Relaxed crystal structures

PdSO4 (C2/c), relaxed in HSE06:
{"group": "C2/c", "cell": {"a": 7.452, "b": 6.252, "c": 7.739, "beta": 99.74}, "sites": [["Pd", "4c", 0.25, 0.25, 0], ["S", "4e", 0, 0.0704, 0.25], ["O", "8f", 0.0195, 0.2053, 0.0975], ["O", "8f", 0.1668, 0.06, 0.7917]]}

CaSO4 (Cmcm), relaxed in HSE06:
{"group": "Cmcm", "cell": {"a": 7.046, "b": 6.246, "c": 7.04}, "sites": [["Ca", "4c", 0, 0.6518, 0.25], ["S", "4c", 0, 0.1567, 0.25], ["O", "8g", 0.1685, 0.0173, 0.25], ["O", "8f", 0, 0.2984, 0.0826]]}

NaClO4 (Cmcm), relaxed in HSE06:
{"group": "Cmcm", "cell": {"a": 7.152, "b": 6.537, "c": 7.123}, "sites": [["Na", "4c", 0, 0.6615, 0.25], ["Cl", "4c", 0, 0.1682, 0.25], ["O", "8g", 0.1629, 0.0397, 0.25], ["O", "8f", 0, 0.2977, 0.0871]]}

BeSO4 (Pc), relaxed in HSE06:
{"group": "Pn", "cell": {"a": 4.675, "b": 4.738, "c": 6.457, "beta": 89.97}, "sites": [["S", "2a", 0, 0.8003, 0.125], ["Be", "2a", -0.0008, 0.3002, 0.3752], ["O", "2a", 0.3045, 0.7715, 0.0751], ["O", "2a", 0.8324, 0.7242, 0.9418], ["O", "2a", 0.9352, 0.0932, 0.1809], ["O", "2a", 0.9294, 0.6198, 0.3023]]}

BeSO4 (Cc), relaxed in HSE06:
{"group": "Cc", "cell": {"a": 4.6, "b": 8.232, "c": 7.763, "beta": 89.99}, "sites": [["S", "4a", 0, 0.1638, 0], ["Be", "4a", -0.0008, 0.8368, 0.8741], ["O", "4a", 0.1107, 0.1523, 0.1765], ["O", "4a", 0.8739, 0.0087, 0.9443], ["O", "4a", 0.242, 0.2038, 0.8849], ["O", "4a", 0.7741, 0.2888, -0.0064]]}

BeSO4 (Cc), relaxed in HSE06:
{"group": "Cc", "cell": {"a": 7.996, "b": 4.752, "c": 8.096, "beta": 108.49}, "sites": [["S", "4a", 0, 0.7896, 0], ["Be", "4a", 0.6242, 0.7824, 0.8751], ["O", "4a", 0.123, 0.7706, 0.1773], ["O", "4a", -0.0071, 0.0783, 0.9341], ["O", "4a", 0.0603, 0.6041, 0.8858], ["O", "4a", 0.8226, 0.7141, 0.0015]]}
